Relaxed point defects in HfGe (Pnma)

Each is one defect in a periodic cell, named by the atoms that it adds and removes. Nearby atoms may have rearranged, and its site needn't be the most stable one. Unless it was free, the lattice is the bulk crystal's, which may come from another functional.

One interstitial N atom (Ge32Hf32N), relaxed in PBEsol with the lattice free:
65
Lattice="-0.0074 0 -10.629 -6.9445 -7.7747 5.3096 -6.9446 7.7747 5.3096" pbc="T T T"
Hf -2.27 0.969 -8.689
Ge -3.13 -2.925 -6.143
Ge -3.163 0.974 -6.145
Hf -1.259 -0.96 -6.033
N -6.194 -4.849 -5.865
Hf -5.737 -3.074 -4.652
Hf -5.722 0.965 -4.596
Hf -5.722 4.886 -4.596
Ge -3.847 -1.003 -4.496
Ge -3.836 2.925 -4.477
Ge -7.255 -1.008 -3.508
Ge -7.272 2.925 -3.478
Ge -7.255 6.859 -3.508
Hf -9.214 -2.893 -3.379
Hf -9.157 0.961 -3.379
Hf -2.278 0.971 -3.366
Hf -9.157 4.889 -3.379
Ge -7.364 -4.849 -3.322
Hf -4.722 -4.849 -1.958
Hf -4.713 -0.989 -1.948
Hf -4.732 2.925 -1.94
Ge -6.632 -6.793 -1.793
Ge -6.632 -2.905 -1.793
Ge -6.617 0.959 -1.837
Ge -6.617 4.892 -1.837
Ge -10.108 -2.898 -0.836
Ge -3.141 -2.916 -0.826
Ge -10.074 1.001 -0.833
Ge -3.192 0.964 -0.821
Hf -8.219 -4.849 -0.687
Hf -8.203 -0.963 -0.723
Hf -1.262 -0.957 -0.705
Hf -8.123 2.925 -0.701
Hf -5.709 -2.943 0.721
Hf -5.728 0.977 0.711
Hf -12.682 1.15 0.657
Hf -5.728 4.874 0.711
Ge -3.825 -0.978 0.833
Ge -10.791 -0.921 0.813
Ge -10.581 2.925 0.901
Ge -3.843 2.925 0.866
Ge -7.335 -4.849 1.806
Ge -7.285 -0.959 1.792
Ge -7.285 6.81 1.792
Hf -9.223 -2.895 1.944
Ge -7.267 2.925 1.86
Hf -9.158 0.952 1.972
Hf -9.158 4.899 1.972
Ge -6.696 -6.88 3.361
Hf -4.648 -4.849 3.373
Ge -6.696 -2.819 3.361
Hf -4.708 -0.991 3.371
Hf -11.658 -0.935 3.361
Hf -4.726 2.925 3.396
Ge -6.608 0.968 3.494
Ge -6.608 4.883 3.494
Ge -10.136 -2.888 4.488
Ge -10.085 0.993 4.483
Hf -8.207 -0.967 4.604
Hf -8.167 2.925 4.611
Hf -8.256 -4.849 4.67
Hf -12.653 1.019 6.031
Ge -10.77 -0.945 6.143
Ge -10.711 2.925 6.128
Hf -11.652 -0.933 8.68
